Relaxed structures: P6/mmm ZrB2(0001) on P3121 AlAsO4(0001)

9 cells of ZrB2(0001) on 4 of AlAsO4(0001), with [2-1-10] along [11-20]; the film is strained by +4.5% and +4.5% in the plane and −2.1% along its normal. The learned potential PET-MAD placed the film on the substrate, for up to three pairs of terminations. DFT then relaxed up to 6 Å on each side of the interface, with the rest of the substrate held and the rest of the film rigid, and the same atoms of each slab alone.

The interface (20 Al, 20 As, 72 B, 80 O and 36 Zr atoms), relaxed in r2SCAN+rVV10:
228
Lattice="9.917 0 0 -4.9585 8.5884 0 0 0 44.8" pbc="T T F"
O 3.494 8.471 6.842
O 1.293 5.022 7.122
O -2.058 8.518 7.115
O -1.445 3.901 7.239
Al 4.256 1.014 7.321
O 5.782 4.18 7.284
O 5.675 0.034 7.554
Al -2.66 5.194 7.624
As 7.442 0.261 8.021
As 0.023 4.566 7.986
O 3.868 2.511 8.199
O -3.512 6.684 8.329
As 4.735 3.927 8.612
As -2.834 8.201 8.637
O -1.172 5.628 8.813
O 7.306 1.677 8.885
O 1.161 0.906 9.025
O 3.72 5.197 8.975
O 0.611 3.686 9.344
O 2.937 7.861 9.409
O -1.623 8.152 9.783
O 5.757 3.74 9.893
Al 1.283 2.336 10.188
Al 3.776 6.564 10.183
Al 6.499 2.178 10.316
Al -1.051 6.541 10.314
O 2.931 2.506 10.848
O 5.448 6.797 10.837
O 0.546 6.844 10.855
O 7.91 2.769 11.069
O 5.39 1.583 11.582
O 0.441 1.688 11.591
O 2.933 5.977 11.617
O -2.026 5.998 11.658
As -1.114 1.929 12.178
As 3.845 1.929 12.178
As -3.593 6.223 12.178
As 1.366 6.223 12.178
O 3.237 0.441 12.67
O 8.195 0.441 12.67
O 0.758 4.735 12.67
O 5.716 4.735 12.67
O -1.241 2.978 13.492
O 3.717 2.978 13.492
O -3.72 7.272 13.492
O 1.238 7.272 13.492
Al 2.241 0 14.045
Al 7.199 0 14.045
Al -0.239 4.294 14.045
Al 4.72 4.294 14.045
O 1.238 1.317 14.599
O 6.197 1.317 14.599
O -1.241 5.611 14.599
O 3.717 5.611 14.599
O 0.758 3.853 15.42
O 5.716 3.853 15.42
O -1.722 8.147 15.42
O 3.237 8.147 15.42
As 1.366 2.365 15.913
As 6.324 2.365 15.913
As -1.114 6.66 15.913
As 3.845 6.66 15.913
O 2.958 2.583 16.406
O 7.917 2.583 16.406
O 0.479 6.877 16.406
O 5.437 6.877 16.406
O 0.521 1.73 17.227
O 5.48 1.73 17.227
O -1.958 6.025 17.227
O 3 6.025 17.227
Al -1.12 1.94 17.781
Al 3.838 1.94 17.781
Al -3.6 6.235 17.781
Al 1.359 6.235 17.781
O 3.199 0.414 18.335
O 8.158 0.414 18.335
O 0.72 4.708 18.335
O 5.679 4.708 18.335
O -1.236 3.024 19.156
O 3.722 3.024 19.156
O -3.716 7.318 19.156
O 1.243 7.318 19.156
As -0.316 4.328 19.575
As 2.235 8.576 19.636
As 4.746 4.276 19.686
As -2.691 8.541 19.665
O -1.297 5.604 20.009
O 1.363 1.281 20.125
O 6.234 1.272 20.094
O 3.94 5.617 20.301
O 0.606 3.914 20.923
O 3.194 8.191 20.931
O 5.681 3.761 20.973
O -1.839 8.019 21.041
Al 1.406 2.432 21.43
Al -1.202 6.44 21.547
Al 6.383 2.247 21.551
Al 4.014 6.819 21.648
O 3.025 2.693 22.074
O 0.427 6.806 22.106
O 7.806 2.721 22.311
O 5.318 7.558 22.501
O 5.255 1.349 22.672
O 0.389 1.878 22.729
O -1.486 5.172 22.797
O 2.897 6.098 22.847
Al -0.699 3.356 23.087
As 3.731 1.705 23.227
As 1.294 5.844 23.176
O 1.04 4.192 23.379
Al 0.614 0.32 23.541
As 6.716 5.066 23.538
O 2.598 0.531 23.838
As 7.618 0.287 24.105
O 4.023 2.396 24.81
O 0.851 6.205 24.838
O -0.772 3.355 24.895
O 7.165 1.935 25.001
O -2.556 6.071 24.988
O 4.157 5.937 25.122
Zr 2.461 1.208 26.145
Zr 9.021 1.298 26.147
Zr 7.443 4.04 26.081
Zr 0.75 4.141 26.111
Zr 5.721 1.218 26.239
Zr 4.1 4.179 26.161
Zr -0.887 6.933 26.198
Zr 5.699 6.931 26.216
Zr 2.512 6.964 26.225
B 0.786 2.181 27.802
B 2.446 3.133 27.819
B 5.75 3.129 27.829
B -0.886 5.049 27.823
B 2.464 5.053 27.837
B 5.743 5.06 27.834
B -2.532 7.917 27.839
B 0.787 7.901 27.843
B 0.785 0.276 27.86
B 4.044 0.262 27.86
B 7.409 0.296 27.872
B 4.066 2.17 27.858
B 7.387 2.179 27.918
B -0.868 3.138 27.865
B -2.524 6.001 27.895
B 0.798 6.016 27.861
B 4.108 7.929 27.856
B 4.103 6.017 27.959
Zr 2.433 1.236 29.599
Zr 5.735 1.226 29.608
Zr 9.058 1.238 29.602
Zr 0.796 4.095 29.581
Zr 4.085 4.09 29.604
Zr 7.397 4.092 29.607
Zr -0.867 6.954 29.592
Zr 2.432 6.958 29.61
Zr 5.747 6.965 29.619
B 0.785 0.278 31.33
B 4.09 0.278 31.33
B 7.396 0.278 31.33
B 0.785 2.186 31.33
B 4.09 2.186 31.33
B 7.396 2.186 31.33
B -0.868 3.14 31.33
B 2.438 3.14 31.33
B 5.743 3.14 31.33
B -0.868 5.049 31.33
B 2.438 5.049 31.33
B 5.743 5.049 31.33
B -2.521 6.003 31.33
B 0.785 6.003 31.33
B 4.09 6.003 31.33
B -2.521 7.912 31.33
B 0.785 7.912 31.33
B 4.09 7.912 31.33
Zr 2.438 1.232 33.067
Zr 5.743 1.232 33.067
Zr 9.049 1.232 33.067
Zr 0.785 4.095 33.067
Zr 4.09 4.095 33.067
Zr 7.396 4.095 33.067
Zr -0.868 6.957 33.067
Zr 2.437 6.957 33.067
Zr 5.743 6.957 33.067
B 0.785 0.277 34.786
B 4.091 0.277 34.786
B 7.396 0.277 34.786
B 0.785 2.186 34.786
B 4.091 2.186 34.786
B 7.396 2.186 34.786
B -0.868 3.14 34.786
B 2.438 3.14 34.786
B 5.744 3.14 34.786
B -0.868 5.049 34.786
B 2.438 5.049 34.786
B 5.744 5.049 34.786
B -2.521 6.002 34.786
B 0.785 6.002 34.786
B 4.091 6.002 34.786
B -2.521 7.912 34.786
B 0.785 7.912 34.786
B 4.091 7.912 34.786
Zr 2.437 1.231 36.553
Zr 5.742 1.231 36.553
Zr 9.048 1.231 36.553
Zr 0.784 4.093 36.553
Zr 4.09 4.093 36.553
Zr 7.395 4.093 36.553
Zr -0.869 6.956 36.553
Zr 2.437 6.956 36.553
Zr 5.742 6.956 36.553
B 0.786 0.276 38.103
B 4.091 0.276 38.103
B 7.397 0.276 38.103
B 0.783 2.184 38.103
B 4.088 2.184 38.103
B 7.394 2.184 38.103
B -0.867 3.138 38.103
B 2.438 3.138 38.103
B 5.744 3.138 38.103
B -0.87 5.047 38.103
B 2.436 5.047 38.103
B 5.741 5.047 38.103
B -2.52 6.001 38.103
B 0.785 6.001 38.103
B 4.091 6.001 38.103
B -2.523 7.91 38.103
B 0.783 7.91 38.103
B 4.088 7.91 38.103

The strained slab of P6/mmm ZrB2(0001) alone (72 B and 36 Zr atoms), relaxed in r2SCAN+rVV10:
108
Lattice="9.917 0 0 -4.9585 8.5884 0 0 0 25.6" pbc="T T F"
Zr 2.467 0.977 6.88
Zr 5.772 0.977 6.88
Zr 9.078 0.977 6.88
Zr 0.814 3.839 6.88
Zr 4.119 3.839 6.88
Zr 7.425 3.839 6.88
Zr -0.839 6.702 6.88
Zr 2.466 6.702 6.88
Zr 5.772 6.702 6.88
B 0.817 0.02 8.523
B 4.123 0.02 8.523
B 7.429 0.02 8.523
B 0.81 1.933 8.523
B 4.116 1.933 8.523
B 7.421 1.933 8.523
B -0.836 2.883 8.523
B 2.47 2.883 8.523
B 5.776 2.883 8.523
B -0.843 4.796 8.523
B 2.463 4.795 8.523
B 5.769 4.796 8.523
B -2.489 5.746 8.523
B 0.817 5.746 8.523
B 4.123 5.746 8.523
B -2.495 7.658 8.523
B 0.81 7.658 8.523
B 4.116 7.658 8.523
Zr 2.467 0.976 10.273
Zr 5.772 0.976 10.273
Zr 9.078 0.976 10.273
Zr 0.814 3.839 10.273
Zr 4.12 3.839 10.273
Zr 7.425 3.839 10.273
Zr -0.839 6.702 10.273
Zr 2.467 6.702 10.273
Zr 5.772 6.702 10.273
B 0.814 0.022 12.004
B 4.12 0.022 12.004
B 7.425 0.022 12.004
B 0.814 1.931 12.004
B 4.12 1.931 12.004
B 7.425 1.931 12.004
B -0.839 2.885 12.004
B 2.467 2.885 12.004
B 5.772 2.885 12.004
B -0.839 4.794 12.004
B 2.467 4.794 12.004
B 5.772 4.794 12.004
B -2.492 5.748 12.004
B 0.814 5.748 12.004
B 4.12 5.748 12.004
B -2.492 7.656 12.004
B 0.814 7.656 12.004
B 4.12 7.656 12.004
Zr 2.467 0.976 13.741
Zr 5.772 0.976 13.741
Zr 9.078 0.976 13.741
Zr 0.814 3.839 13.741
Zr 4.12 3.839 13.741
Zr 7.425 3.839 13.741
Zr -0.839 6.702 13.741
Zr 2.467 6.702 13.741
Zr 5.772 6.702 13.741
B 0.814 0.021 15.461
B 4.12 0.021 15.461
B 7.426 0.021 15.461
B 0.814 1.93 15.461
B 4.12 1.93 15.461
B 7.426 1.93 15.461
B -0.839 2.884 15.461
B 2.467 2.884 15.461
B 5.773 2.884 15.461
B -0.839 4.793 15.461
B 2.467 4.793 15.461
B 5.773 4.793 15.461
B -2.491 5.747 15.461
B 0.814 5.747 15.461
B 4.12 5.747 15.461
B -2.492 7.656 15.461
B 0.814 7.656 15.461
B 4.12 7.656 15.461
Zr 2.466 0.975 17.227
Zr 5.772 0.975 17.227
Zr 9.077 0.975 17.227
Zr 0.813 3.838 17.227
Zr 4.119 3.838 17.227
Zr 7.425 3.838 17.227
Zr -0.84 6.701 17.227
Zr 2.466 6.701 17.227
Zr 5.772 6.701 17.227
B 0.815 0.02 18.777
B 4.12 0.02 18.777
B 7.426 0.02 18.777
B 0.812 1.929 18.778
B 4.118 1.929 18.778
B 7.423 1.929 18.778
B -0.838 2.883 18.777
B 2.467 2.883 18.777
B 5.773 2.883 18.777
B -0.841 4.792 18.778
B 2.465 4.792 18.778
B 5.771 4.792 18.778
B -2.491 5.746 18.777
B 0.815 5.746 18.777
B 4.12 5.746 18.777
B -2.494 7.654 18.778
B 0.812 7.654 18.778
B 4.118 7.654 18.778
